Relaxed point defects in Pd2Sb (Cmc21)

Each is one defect in a periodic cell, named by the atoms that it adds and removes. Nearby atoms may have rearranged, and its site needn't be the most stable one. Unless it was free, the lattice is the bulk crystal's, which may come from another functional.

One Pd vacancy (Pd31Sb16), relaxed in LDA:
47
Lattice="6.7338 0 6.8665 13.4677 0 0 5.0504 8.6689 0" pbc="T T T"
Pd 6.701 0.644 0.009
Pd 8.361 2.895 0.334
Pd 15.105 2.889 0.342
Pd 5.069 2.985 0.367
Pd 11.786 2.968 0.363
Pd 6.914 7.144 1.238
Pd 16.656 7.149 1.232
Pd 9.988 7.174 1.217
Pd 13.568 7.177 1.217
Sb 8.443 4.993 1.897
Sb 15.118 5.004 1.888
Sb 5.046 5.216 1.924
Sb 11.78 5.201 1.904
Sb 5.039 0.99 2.095
Sb 8.411 0.992 2.107
Sb 11.804 0.968 2.052
Sb 15.115 0.967 2.074
Pd 10.165 3.013 2.731
Pd 13.401 3.046 2.72
Pd 16.842 3.006 2.721
Pd 6.675 3.053 2.737
Pd 18.505 7.924 3.328
Pd 11.772 7.975 3.405
Pd 8.423 8.041 3.473
Pd 15.14 8.041 3.466
Pd 10.056 5.718 3.81
Pd 16.752 5.694 3.793
Pd 20.276 5.732 3.797
Pd 13.507 5.764 3.799
Pd 11.864 1.487 4.623
Pd 15.025 1.485 4.623
Pd 8.322 1.496 4.651
Pd 18.598 1.494 4.655
Sb 10.091 3.494 5.334
Sb 16.82 3.472 5.321
Sb 13.441 3.621 5.317
Sb 20.182 3.59 5.331
Sb 16.824 7.676 5.519
Sb 20.189 7.677 5.537
Sb 10.112 7.704 5.556
Sb 13.447 7.703 5.572
Pd 15.174 5.603 6.174
Pd 18.475 5.649 6.156
Pd 21.916 5.607 6.172
Pd 11.753 5.688 6.196
Pd 10.103 0.711 6.811
Pd 16.841 0.706 6.802

One Sb vacancy (Pd32Sb15), relaxed in LDA:
47
Lattice="6.7338 0 6.8665 13.4677 0 0 5.0504 8.6689 0" pbc="T T T"
Pd 6.688 0.545 0.015
Pd 13.516 0.59 0.054
Pd 8.304 2.835 0.34
Pd 15.08 2.914 0.374
Pd 5.149 2.967 0.357
Pd 11.832 3.004 0.375
Pd 6.903 7.141 1.089
Pd 9.928 7.158 1.244
Pd 13.634 7.191 1.215
Pd 16.693 7.172 1.22
Sb 8.413 4.99 1.884
Sb 15.142 5.035 1.915
Sb 5.06 5.247 1.879
Sb 11.817 5.25 1.929
Sb 15.177 0.911 2.078
Sb 5.035 0.985 2.086
Sb 11.805 0.981 2.081
Sb 8.392 0.986 2.17
Pd 10.16 3.002 2.716
Pd 16.877 3.02 2.72
Pd 13.416 3.08 2.742
Pd 6.646 3.081 2.754
Pd 11.783 7.95 3.34
Pd 18.496 7.934 3.406
Pd 8.457 8.017 3.527
Pd 15.123 8.102 3.468
Pd 10.054 5.653 3.805
Pd 16.791 5.695 3.803
Pd 20.258 5.758 3.781
Pd 13.55 5.893 3.812
Pd 14.979 1.487 4.614
Pd 8.251 1.441 4.719
Pd 11.96 1.502 4.655
Pd 18.653 1.503 4.662
Sb 10.095 3.39 5.339
Sb 16.822 3.432 5.337
Sb 20.204 3.649 5.334
Sb 13.46 3.75 5.294
Sb 10.287 7.669 5.517
Sb 16.62 7.678 5.541
Sb 20.203 7.675 5.548
Pd 15.236 5.528 6.183
Pd 11.747 5.623 6.158
Pd 21.982 5.607 6.167
Pd 18.422 5.7 6.176
Pd 10.055 0.731 6.798
Pd 16.874 0.692 6.774
